Relaxed surfaces of CoFe2B2 (Cmmm)

Miller indices refer to the conventional cell with roughly a = 2.9 Å, b = 10.6 Å, c = 2.9 Å. A slab's termination, or an adsorbate's site, needn't be the most stable one. Unless it was free, the lattice is the bulk crystal's, which may come from another functional.

A (111) slab (10 B, 5 Co and 10 Fe atoms, net moment 33.3 μB), relaxed in r2SCAN:
25
Lattice="4.1121 0 0 -1.0267 5.3571 0 0 0 23.0294" pbc="T T F"
B 1.03 2.916 7.089
Fe 3.128 3.558 7.315
B 2.082 1.688 7.613
Co 1.043 4.927 7.622
Fe 0.036 1.054 7.759
B 3.064 2.409 9.045
Fe 1.037 3.09 9.23
Co 3.083 4.555 9.514
Fe 2.046 0.668 9.758
B -0.012 1.304 9.922
B 1.017 2.086 11.119
Fe 3.073 2.72 11.219
Co 1.021 4.173 11.515
Fe -0.004 0.27 11.811
B 2.052 0.904 11.91
B 3.081 1.685 13.108
Fe 1.023 2.322 13.271
Co 3.071 3.792 13.515
Fe 1.006 5.256 13.799
B 0.005 0.58 13.985
Fe 3.033 1.936 15.27
B 0.987 1.301 15.416
Co 1 3.42 15.407
Fe 3.026 4.789 15.715
B 2.039 0.074 15.941

A (111) slab with F added as an adsorbate (20 B, 10 Co, 1 F and 20 Fe atoms, net moment 67 μB), relaxed in r2SCAN with the first 26 atoms held:
51
Lattice="3.0855 5.3571 0 -5.1388 5.3571 0 0 0 23.0294" pbc="T T F"
B 1.03 2.916 5.839
B 0.003 8.273 5.839
Fe -0.984 3.558 6.065
Fe -2.01 8.915 6.065
Co -3.069 4.927 6.372
Co 1.043 4.927 6.372
B -3.057 7.045 6.363
B 1.055 7.045 6.363
Fe 0.036 1.054 6.509
Fe -0.99 6.411 6.509
B -1.049 2.409 7.795
B -2.075 7.766 7.795
Fe 1.037 3.09 7.98
Fe 0.01 8.448 7.98
Co -1.029 4.555 8.264
Co -2.056 9.912 8.264
Fe -3.092 6.025 8.508
Fe 1.02 6.025 8.508
B -0.012 1.304 8.672
B -1.038 6.662 8.672
B 1.017 2.086 9.869
B -0.01 7.443 9.869
Fe -1.039 2.72 9.969
Fe -2.065 8.077 9.969
Co -3.091 4.173 10.265
Co 1.021 4.173 10.265
Fe -0.008 0.27 10.563
Fe -1.033 5.635 10.564
B -3.09 6.257 10.662
B 1.025 6.266 10.662
B -1.028 1.686 11.86
B -2.066 7.047 11.866
Fe 1.026 2.309 12.02
Fe -0.003 7.694 12.03
Co -1.037 3.794 12.26
Co -2.067 9.153 12.267
Fe -3.119 5.239 12.546
Fe 1.016 5.256 12.539
B -1.019 5.934 12.719
B -0.003 0.571 12.752
Fe -1.081 1.944 14.024
Fe -2.083 7.287 14.014
Co 0.932 3.427 14.126
B -0.016 6.623 14.066
B -4.151 6.66 14.143
Co -3.087 3.425 14.235
Fe -1.077 4.792 14.462
Fe -2.123 10.187 14.524
B 1.01 5.431 14.68
B -3.038 5.497 14.657
F -1.595 8.581 15.61

A (111) slab (20 B, 10 Co and 20 Fe atoms, net moment 66.5 μB), relaxed in r2SCAN with the first 26 atoms held:
50
Lattice="3.0855 5.3571 0 -5.1388 5.3571 0 0 0 23.0294" pbc="T T F"
B 1.03 2.916 5.839
B 0.003 8.273 5.839
Fe -0.984 3.558 6.065
Fe -2.01 8.915 6.065
Co -3.069 4.927 6.372
Co 1.043 4.927 6.372
B -3.057 7.045 6.363
B 1.055 7.045 6.363
Fe 0.036 1.054 6.509
Fe -0.99 6.411 6.509
B -1.049 2.409 7.795
B -2.075 7.766 7.795
Fe 1.037 3.09 7.98
Fe 0.01 8.448 7.98
Co -1.029 4.555 8.264
Co -2.056 9.912 8.264
Fe -3.092 6.025 8.508
Fe 1.02 6.025 8.508
B -0.012 1.304 8.672
B -1.038 6.662 8.672
B 1.017 2.086 9.869
B -0.01 7.443 9.869
Fe -1.039 2.72 9.969
Fe -2.065 8.077 9.969
Co -3.091 4.173 10.265
Co 1.021 4.173 10.265
Fe -0.004 0.27 10.561
Fe -1.03 5.628 10.561
B -3.086 6.26 10.66
B 1.026 6.26 10.66
B -1.032 1.687 11.858
B -2.059 7.043 11.858
Fe 1.023 2.321 12.021
Fe -0.004 7.679 12.022
Co -1.039 3.793 12.266
Co -2.066 9.15 12.266
Fe 1.006 5.257 12.549
Fe -3.107 5.257 12.551
B 0.004 0.581 12.736
B -1.021 5.938 12.735
Fe -1.079 1.938 14.021
Fe -2.106 7.294 14.02
Co -3.114 3.42 14.159
Co 0.999 3.42 14.155
B -4.152 6.659 14.167
B -0.039 6.658 14.165
Fe -1.085 4.786 14.465
Fe -2.113 10.144 14.464
B -3.102 5.429 14.691
B 1.012 5.429 14.69
